Relaxed structures: WSe2 on WSTe

In the stack, the two sheets are strained by up to about 3% to share a cell.

The stack (S7Se14Te7W14), relaxed in r2SCAN+rVV10:
42
Lattice="8.8031 0 0 -4.4016 7.6237 0 0 0 24.4553" pbc="T T F"
S 3.773 0.725 6.991
S 0.629 1.816 6.991
S 6.289 2.905 6.991
S 3.143 3.994 6.991
S 0 5.083 6.992
S -3.143 6.171 6.99
S 2.514 7.26 6.991
W -0.001 0 8.474
W 5.659 1.09 8.476
W 2.515 2.178 8.476
W -0.629 3.268 8.476
W 5.03 4.356 8.475
W 1.886 5.445 8.475
W -1.257 6.535 8.475
Te 3.772 0.728 10.383
Te 0.625 1.816 10.38
Te 6.29 2.904 10.384
Te 3.145 3.992 10.383
Te 0.001 5.083 10.384
Te -3.142 6.173 10.376
Te 2.514 7.257 10.38
Se 7.227 0.537 14.13
Se 1.572 1.622 14.13
Se 4.711 2.711 14.127
Se -0.948 3.799 14.127
Se 2.195 4.892 14.127
Se 5.338 5.977 14.134
Se -0.319 7.066 14.127
W 0.311 0.171 15.789
W 3.454 1.259 15.789
W 6.598 2.349 15.788
W 0.939 3.438 15.787
W 4.081 4.526 15.788
W -1.576 5.614 15.788
W 1.567 6.705 15.788
Se 7.227 0.533 17.448
Se 1.568 1.622 17.448
Se 4.712 2.712 17.448
Se -0.948 3.8 17.448
Se 2.196 4.889 17.447
Se 5.34 5.978 17.448
Se -0.319 7.067 17.447
